Relaxed structures from a DFT study of a free-standing 0.77 nm thick (100) film of NiSi (Pnma); 12 atomic layers, both faces Si-terminated and cut 0.87 Å above the next Ni layer, with 5.4 N atoms/nm² adsorbed in an ordered layer on the top face

They can include metastable forms, forms that only their symmetry keeps from distorting, and reference structures, such as a clean host or a free molecule. Many lattices were held, and may come from another functional.

A film (1 N, 6 Ni and 6 Si atoms), relaxed in PBEsol:
13
Lattice="3.3378 0 0 0 5.5713 0 0 0 21.9" pbc="T T F"
Si 2.504 5.135 7.66
Ni 2.503 1.773 8.406
Ni 0.834 3.861 8.524
Si 0.834 0.611 9.295
Si 2.502 3.32 10.062
Ni 2.5 1.132 10.987
Ni 0.832 4.647 11.012
Si 0.83 2.462 11.903
Si 2.498 5.171 12.684
Ni 2.497 1.83 13.459
Ni 0.829 3.973 13.639
Si 0.828 0.768 14.526
N 0.826 4.786 15.199

A film (1 N, 6 Ni and 6 Si atoms), relaxed in PBEsol:
13
Lattice="3.3378 0 0 0 5.5713 0 0 0 21.9" pbc="T T F"
Si 2.5 5.045 7.606
Ni 2.5 1.678 8.379
Ni 0.831 3.763 8.501
Si 0.831 0.475 9.241
Si 2.5 3.216 10.045
Ni 2.5 0.98 10.919
Ni 0.831 4.518 11.033
Si 0.831 2.289 11.811
Si 2.501 5.084 12.657
Ni 2.5 1.748 13.498
Ni 0.832 3.879 13.688
N 2.5 3.503 14.11
Si 0.831 0.504 14.449

A film (1 N, 6 Ni and 6 Si atoms), relaxed in PBEsol:
13
Lattice="3.3378 0 0 0 5.5713 0 0 0 21.9" pbc="T T F"
Si 2.478 5.076 7.641
Ni 2.478 1.685 8.462
Ni 0.81 3.788 8.519
Si 0.809 0.492 9.306
Si 2.478 3.273 10.064
Ni 2.478 1.026 10.97
Ni 0.81 4.564 11.069
Si 0.81 2.35 11.843
Si 2.479 5.085 12.704
Ni 2.479 1.754 13.447
Ni 0.81 3.814 13.637
N 0.81 2.039 14.344
Si 0.81 0.344 14.721

A film (1 N, 6 Ni and 6 Si atoms), relaxed in PBEsol:
13
Lattice="3.3378 0 0 0 5.5713 0 0 0 21.9" pbc="T T F"
Si 2.505 5.074 7.58
Ni 2.505 1.708 8.336
Ni 0.836 3.788 8.426
Si 0.836 0.534 9.201
Si 2.505 3.242 9.994
Ni 2.505 1.046 10.875
Ni 0.836 4.57 10.905
Si 0.836 2.37 11.862
Si 2.505 5.072 12.577
Ni 2.505 1.735 13.373
Ni 0.836 3.948 13.507
Si 0.836 0.336 14.689
N 2.505 0.938 15.096

A film (1 N, 6 Ni and 6 Si atoms), relaxed in r2SCAN:
13
Lattice="3.3378 0 0 0 5.5713 0 0 0 21.9" pbc="T T F"
Si 2.505 5.081 7.563
Ni 2.505 1.695 8.347
Ni 0.836 3.803 8.416
Si 0.836 0.511 9.184
Si 2.505 3.233 9.994
Ni 2.505 1.052 10.875
Ni 0.836 4.558 10.895
Si 0.836 2.377 11.862
Si 2.505 5.083 12.575
Ni 2.505 1.718 13.367
Ni 0.836 3.971 13.499
Si 0.836 0.335 14.725
N 2.505 0.945 15.117

A film (1 N, 6 Ni and 6 Si atoms), relaxed in PBEsol:
13
Lattice="3.3378 0 0 0 5.5713 0 0 0 21.9" pbc="T T F"
Si 2.756 5.076 7.516
Ni 2.756 1.734 8.242
Ni 1.087 3.812 8.395
Si 1.087 0.564 9.112
Si 2.756 3.25 9.929
Ni 2.756 1.087 10.765
Ni 1.087 4.597 10.844
Si 1.087 2.384 11.826
Si 2.756 5.064 12.398
Ni 2.756 1.661 13.232
Ni 1.087 3.918 13.502
Si 2.756 5.521 14.771
N 1.087 4.976 15.134

A film (1 N, 6 Ni and 6 Si atoms), relaxed in r2SCAN:
13
Lattice="3.3378 0 0 0 5.5713 0 0 0 21.9" pbc="T T F"
Si 2.756 5.084 7.5
Ni 2.756 1.724 8.253
Ni 1.087 3.828 8.391
Si 1.087 0.539 9.096
Si 2.756 3.244 9.934
Ni 2.756 1.092 10.767
Ni 1.087 4.587 10.847
Si 1.087 2.391 11.825
Si 2.756 5.07 12.405
Ni 2.756 1.649 13.227
Ni 1.087 3.929 13.494
Si 2.756 5.522 14.783
N 1.087 4.989 15.145
